Relaxed surfaces of Ca2Pt7AlAs3 (I-4m2)

Miller indices refer to the conventional cell with roughly a = 4.1 Å, c = 27.9 Å. A slab's termination, or an adsorbate's site, needn't be the most stable one. Unless it was free, the lattice is the bulk crystal's, which may come from another functional.

A (001) slab with AlAs2Pt5 beyond the crystal's formula (Al2As5Ca2Pt12), relaxed in r2SCAN:
21
Lattice="4.0597 0 0 0 4.0597 0 0 0 35.8641" pbc="T T F"
As 0 0 7.542
Pt 2.03 0 9.002
Pt 0 2.03 9.005
Al 2.03 2.03 10.802
Pt 0 0 10.905
Pt 0 2.03 12.746
Pt 2.03 0 12.81
As 0 0 14.24
Ca 2.03 2.03 15.495
Pt 0 0 16.616
As 0 2.03 17.932
Pt 2.03 2.03 19.248
Ca 0 0 20.37
As 2.03 2.03 21.624
Pt 2.03 0 23.054
Pt 0 2.03 23.118
Pt 2.03 2.03 24.96
Al 0 0 25.062
Pt 2.03 0 26.862
Pt 0 2.03 26.859
As 2.03 2.03 28.322

A (001) slab with AlAsPt3 beyond the crystal's formula (Al4As10Ca6Pt24), relaxed in r2SCAN:
44
Lattice="5.7413 0 0 0 5.7413 0 0 0 38.4342" pbc="T T F"
Ca 0 0 8.059
As 2.871 0 8.754
As 0 2.871 8.754
Pt 1.443 1.443 10.275
Pt 4.3 1.441 10.275
Pt 1.441 4.3 10.275
Pt 4.299 4.299 10.275
Al 0 0 12.11
Pt 2.871 0 12.151
Pt 0 2.871 12.151
Al 2.871 2.871 12.197
Pt 4.31 1.431 14.01
Pt 1.431 4.31 14.01
Pt 1.431 1.43 14.072
Pt 4.311 4.311 14.072
As 2.871 0 15.51
As 0 2.871 15.509
Ca 0 0 16.794
Ca 2.871 2.871 16.784
Pt 2.871 0 17.89
Pt 0 2.871 17.888
As 4.306 1.437 19.217
As 1.435 4.304 19.217
Pt 0 0 20.544
Pt 2.871 2.871 20.546
Ca 2.871 0 21.64
Ca 0 2.871 21.65
As 0 0 22.924
As 2.871 2.871 22.925
Pt 1.44 1.43 24.362
Pt 4.302 1.431 24.424
Pt 1.44 4.31 24.424
Pt 4.301 4.311 24.362
Al 0 2.871 26.237
Pt 0 0 26.283
Al 2.871 0 26.324
Pt 2.871 2.871 26.283
Pt 1.428 1.443 28.159
Pt 4.311 1.441 28.159
Pt 1.43 4.3 28.159
Pt 4.313 4.299 28.159
As 0 0 29.68
As 2.871 2.871 29.68
Ca 2.871 0 30.375

A (001) slab with As2 beyond the crystal's formula (Al2As8Ca4Pt14), relaxed in r2SCAN:
28
Lattice="5.7413 0 0 0 5.7413 0 0 0 29.1491" pbc="T T F"
As 3.733 3.733 7.647
As 1.965 1.965 7.672
Pt 5.723 2.878 8.785
Pt 2.878 5.723 8.785
Ca 0.033 0.033 9.79
Ca 2.862 2.862 10.335
As 5.712 2.902 11.201
As 2.902 5.712 11.201
Pt 1.422 1.422 12.576
Pt 4.312 1.408 12.665
Pt 1.408 4.312 12.665
Pt 4.285 4.285 12.879
Al 0.027 0.027 14.575
Pt 2.736 0.105 14.574
Pt 0.105 2.736 14.574
Al 2.815 2.815 14.575
Pt 4.299 4.299 16.31
Pt 4.291 1.43 16.435
Pt 1.43 4.291 16.435
Pt 1.396 1.396 16.619
As 5.709 2.924 17.944
As 2.924 5.709 17.944
Ca 2.872 2.872 18.813
Ca 0.076 0.076 19.385
Pt 2.942 0.006 20.361
Pt 0.006 2.942 20.361
As 3.773 2.003 21.491
As 2.003 3.773 21.491
